Relaxed surfaces of HfInCu4 (F-43m)

Miller indices refer to the conventional cell with roughly a = 7.0 Å. A slab's termination, or an adsorbate's site, needn't be the most stable one. Unless it was free, the lattice is the bulk crystal's, which may come from another functional.

A (111) slab (8 Cu, 2 Hf and 2 In atoms), relaxed in r2SCAN with the first 6 atoms held:
12
Lattice="4.9588 0 0 -2.4794 4.2944 0 0 0 21.5776" pbc="T T F"
Cu -1.235 2.15 10.029
Cu 1.235 2.15 10.029
Cu 0 4.29 10.029
In 0 0 11.549
Cu 2.479 1.431 12.06
Hf 0 2.863 12.561
In 2.479 1.431 7.516
Cu 0 2.863 7.911
Hf 0 0 8.513
Cu 1.23 0.71 14.016
Cu 3.729 0.71 14.016
Cu 2.479 2.875 14.016

A (111) slab (8 Cu, 2 Hf and 2 In atoms), relaxed in r2SCAN with the first 6 atoms held:
12
Lattice="4.9588 0 0 -2.4794 4.2944 0 0 0 21.5776" pbc="T T F"
In 2.479 1.431 6.266
Cu 0 2.863 6.661
Hf 0 0 7.263
Cu -1.235 2.15 8.779
Cu 1.235 2.15 8.779
Cu 0 4.29 8.779
In 0 0 10.264
Cu 2.479 1.431 10.804
Hf 0 2.863 11.416
Cu 1.23 0.71 12.781
Cu 3.729 0.71 12.781
Cu 2.479 2.875 12.781

A (111) slab with Cl added as an adsorbate (1 Cl, 8 Cu, 2 Hf and 2 In atoms), relaxed in r2SCAN with the first 6 atoms held:
13
Lattice="4.9588 0 0 -2.4794 4.2944 0 0 0 21.5776" pbc="T T F"
In 2.479 1.431 6.266
Cu 0 2.863 6.661
Hf 0 0 7.263
Cu -1.235 2.15 8.779
Cu 1.235 2.15 8.779
Cu 0 4.29 8.779
In 0 0 10.259
Cu 2.479 1.432 10.845
Hf 0 2.863 11.29
Cu 1.241 0.715 12.771
Cu 3.72 0.715 12.77
Cu 2.48 2.862 12.771
Cl -2.478 4.294 14.623

A (111) slab with Cl added as an adsorbate (1 Cl, 8 Cu, 2 Hf and 2 In atoms), relaxed in r2SCAN with the first 6 atoms held:
13
Lattice="4.9588 0 0 -2.4794 4.2944 0 0 0 21.5776" pbc="T T F"
In 2.479 1.431 6.266
Cu 0 2.863 6.661
Hf 0 0 7.263
Cu -1.235 2.15 8.779
Cu 1.235 2.15 8.779
Cu 0 4.29 8.779
In -2.474 4.291 10.273
Cu 2.454 1.446 10.802
Hf 0.01 2.857 11.417
Cu 1.103 0.799 12.736
Cu 2.339 2.939 12.736
Cu 3.611 0.778 12.805
Cl -0.737 3.289 14.101

A (111) slab with Cl added as an adsorbate (1 Cl, 8 Cu, 2 Hf and 2 In atoms), relaxed in r2SCAN with the first 6 atoms held:
13
Lattice="4.9588 0 0 -2.4794 4.2944 0 0 0 21.5776" pbc="T T F"
Cu 1.23 0.71 6.312
Cu 3.729 0.71 6.312
Cu 2.479 2.875 6.312
Hf 0 2.863 7.767
Cu 2.479 1.431 8.267
In 0 0 8.779
Cu -1.222 2.157 10.24
Cu 1.222 2.158 10.24
Cu 0 4.275 10.24
Hf 0 0.001 12.182
Cu 0 2.864 12.292
In 2.48 1.432 12.593
Cl 0 0.001 14.554

A (111) slab with OH added as an adsorbate (8 Cu, 1 H, 2 Hf, 2 In and 1 O atoms), relaxed in r2SCAN with the first 6 atoms held:
14
Lattice="4.9588 0 0 -2.4794 4.2944 0 0 0 21.5776" pbc="T T F"
In 2.479 1.431 6.266
Cu 0 2.863 6.661
Hf 0 0 7.263
Cu -1.235 2.15 8.779
Cu 1.235 2.15 8.779
Cu 0 4.29 8.779
In 2.479 4.291 10.282
Cu 2.479 1.402 10.803
Hf 0 2.872 11.562
Cu 1.271 0.57 12.8
Cu 3.681 0.567 12.802
Cu 2.478 2.79 12.777
O -0.008 2.008 13.501
H 0.001 2.554 14.294

A (111) slab with OH added as an adsorbate (8 Cu, 1 H, 2 Hf, 2 In and 1 O atoms), relaxed in r2SCAN with the first 6 atoms held:
14
Lattice="4.9588 0 0 -2.4794 4.2944 0 0 0 21.5776" pbc="T T F"
Cu 1.23 0.71 6.312
Cu 3.729 0.71 6.312
Cu 2.479 2.875 6.312
Hf 0 2.863 7.767
Cu 2.479 1.431 8.267
In 0 0 8.779
Cu -1.219 2.156 10.228
Cu 1.219 2.156 10.228
Cu 0 4.274 10.238
Cu 0 2.865 12.29
Hf 0 0.018 12.396
In 2.48 1.447 12.553
O 0 0.046 14.318
H 0.002 0.743 14.974
